Relaxed structures: Fm-3m CaO(100) on I-42m Zr3GeO8(001)

2 cells of CaO(100) on 1 of Zr3GeO8(001), with [010] along [100]; the film is strained by +4.5% and +4.5% in the plane and −1.9% along its normal. The learned potential PET-MAD placed the film on the substrate, for up to three pairs of terminations. DFT then relaxed up to 6 Å on each side of the interface, with the rest of the substrate held and the rest of the film rigid, and the same atoms of each slab alone.

The interface (16 Ca, 4 Ge, 48 O and 12 Zr atoms), relaxed in r2SCAN+rVV10:
80
Lattice="5.0088 0 0 0 5.0088 0 0 0 51.84" pbc="T T F"
O 1.163 1.177 6.78
O 3.839 3.853 6.781
Zr 2.498 0.009 7.738
Zr 5.004 2.514 7.739
O 3.505 1.508 8.63
O 1.502 3.511 8.629
O 1.074 1.077 9.456
O 3.936 3.934 9.456
Zr 2.503 2.506 10.343
Ge 0 0 10.367
O 3.93 1.078 11.279
O 1.079 3.932 11.279
O 1.519 1.519 12.022
O 3.49 3.49 12.022
Zr 2.504 0 12.974
Zr 0 2.504 12.974
O 4.023 0.986 13.926
O 0.986 4.023 13.926
O 1.435 1.435 14.65
O 3.573 3.573 14.65
Zr 0 0 15.588
Ge 2.504 2.504 15.588
O 3.573 1.435 16.524
O 1.435 3.573 16.524
O 0.986 0.986 17.249
O 4.023 4.023 17.249
Zr 2.504 0 18.201
Zr 0 2.504 18.201
O 3.49 1.519 19.153
O 1.519 3.49 19.153
O 1.069 1.069 19.878
O 3.94 3.94 19.878
Ge 0 0 20.815
Zr 2.504 2.504 20.815
O 3.943 1.077 21.731
O 1.074 3.941 21.732
O 1.534 1.531 22.534
O 3.489 3.49 22.493
Zr 4.996 2.505 23.434
Zr 2.509 4.999 23.44
O 4.037 0.971 24.336
O 0.992 4.01 24.34
O 3.616 3.592 25.204
O 1.425 1.386 25.32
Ge 2.533 2.504 26.142
Zr 5 4.973 26.07
O 3.757 1.466 26.854
O 1.49 3.723 26.855
O 4.808 4.78 28.395
Ca 4.956 2.391 28.651
Ca 2.42 4.925 28.651
O 2.209 2.178 28.866
Ca 2.377 2.347 31.028
O 4.843 2.347 30.999
O 2.377 4.812 30.999
Ca 4.877 4.847 30.995
O 2.364 2.333 33.343
Ca 4.868 2.333 33.343
Ca 2.364 4.838 33.343
O 4.868 4.838 33.343
Ca 2.364 2.333 35.695
O 4.868 2.333 35.695
O 2.364 4.838 35.695
Ca 4.868 4.838 35.695
O 2.364 2.333 38.046
Ca 4.868 2.333 38.046
Ca 2.364 4.838 38.046
O 4.868 4.838 38.046
Ca 2.364 2.333 40.397
O 4.868 2.333 40.397
O 2.364 4.838 40.397
Ca 4.868 4.838 40.397
O 2.359 2.33 42.743
Ca 4.874 2.336 42.746
Ca 2.369 4.841 42.746
O 4.863 4.834 42.743
O 4.867 2.328 45.033
O 2.362 4.833 45.033
Ca 2.365 2.332 45.05
Ca 4.869 4.837 45.05

The strained slab of Fm-3m CaO(100) alone (16 Ca and 16 O atoms), relaxed in r2SCAN+rVV10:
32
Lattice="5.0088 0 0 0 5.0088 0 0 0 30.24" pbc="T T F"
Ca 4.87 2.334 6.949
Ca 2.366 4.838 6.949
O 2.365 2.333 6.962
O 4.869 4.837 6.962
O 4.87 2.334 9.241
O 2.365 4.838 9.241
Ca 2.366 2.334 9.251
Ca 4.87 4.838 9.251
O 2.366 2.334 11.594
Ca 4.87 2.334 11.594
Ca 2.366 4.839 11.594
O 4.87 4.839 11.594
Ca 2.366 2.334 13.945
O 4.87 2.334 13.945
O 2.366 4.839 13.945
Ca 4.87 4.839 13.945
O 2.366 2.334 16.296
Ca 4.87 2.334 16.296
Ca 2.366 4.839 16.296
O 4.87 4.839 16.296
Ca 2.366 2.334 18.647
O 4.87 2.334 18.647
O 2.366 4.839 18.647
Ca 4.87 4.839 18.647
O 2.36 2.331 20.993
Ca 4.876 2.337 20.996
Ca 2.371 4.842 20.996
O 4.865 4.835 20.993
Ca 2.366 2.333 23.3
O 4.868 2.329 23.283
O 2.364 4.834 23.283
Ca 4.871 4.838 23.3

The interface (16 Ca, 4 Ge, 48 O and 12 Zr atoms), relaxed in r2SCAN+rVV10:
80
Lattice="5.0088 0 0 0 5.0088 0 0 0 51.84" pbc="T T F"
O 1.334 1.342 6.729
O 3.663 3.671 6.728
Ge 2.499 2.505 7.434
Zr 5.003 0.002 7.665
O 3.58 1.425 8.396
O 1.418 3.585 8.397
O 0.961 0.966 9.331
O 4.038 4.044 9.33
Zr 2.501 0.003 10.221
Zr 5.007 2.507 10.22
O 1.53 3.48 11.149
O 3.478 1.532 11.151
O 1.069 1.069 11.913
O 3.94 3.94 11.913
Ge 0 0 12.85
Zr 2.504 2.504 12.85
O 3.94 1.069 13.787
O 1.069 3.94 13.787
O 1.519 1.519 14.512
O 3.49 3.49 14.512
Zr 2.504 0 15.464
Zr 0 2.504 15.464
O 4.023 0.986 16.415
O 0.986 4.023 16.415
O 1.435 1.435 17.14
O 3.573 3.573 17.14
Zr 0 0 18.077
Ge 2.504 2.504 18.077
O 3.573 1.435 19.014
O 1.435 3.573 19.014
O 0.986 0.986 19.739
O 4.023 4.023 19.739
Zr 2.504 0 20.691
Zr 0 2.504 20.691
O 3.475 1.557 21.603
O 1.49 3.496 21.659
O 1.131 1.037 22.378
O 3.878 3.986 22.406
Ge 0.013 0.003 23.289
Zr 2.497 2.51 23.328
O 4.058 1.248 24.092
O 0.959 3.86 24.25
O 1.591 1.413 25.056
O 3.394 3.547 25.118
Zr 4.947 2.425 25.774
Zr 2.38 4.957 26.187
O 4.188 0.793 26.667
O 1.225 3.462 26.881
O 2.166 0.304 28.465
Ca 4.727 0.094 28.707
Ca 2.192 2.639 28.75
O 4.467 2.772 28.859
Ca 2.165 0.184 31.06
O 4.668 0.199 31.063
O 2.109 2.698 31.07
Ca 4.653 2.679 31.067
O 2.147 0.19 33.4
Ca 4.651 0.19 33.4
Ca 2.147 2.694 33.4
O 4.651 2.694 33.4
Ca 2.147 0.19 35.752
O 4.651 0.19 35.752
O 2.147 2.694 35.752
Ca 4.651 2.694 35.752
O 2.147 0.19 38.103
Ca 4.651 0.19 38.103
Ca 2.147 2.694 38.103
O 4.651 2.694 38.103
Ca 2.147 0.19 40.454
O 4.651 0.19 40.454
O 2.147 2.694 40.454
Ca 4.651 2.694 40.454
O 2.141 0.186 42.8
Ca 4.657 0.193 42.803
Ca 2.152 2.697 42.803
O 4.646 2.691 42.8
Ca 2.147 0.189 45.107
O 4.649 0.184 45.09
O 2.145 2.689 45.09
Ca 4.652 2.693 45.107
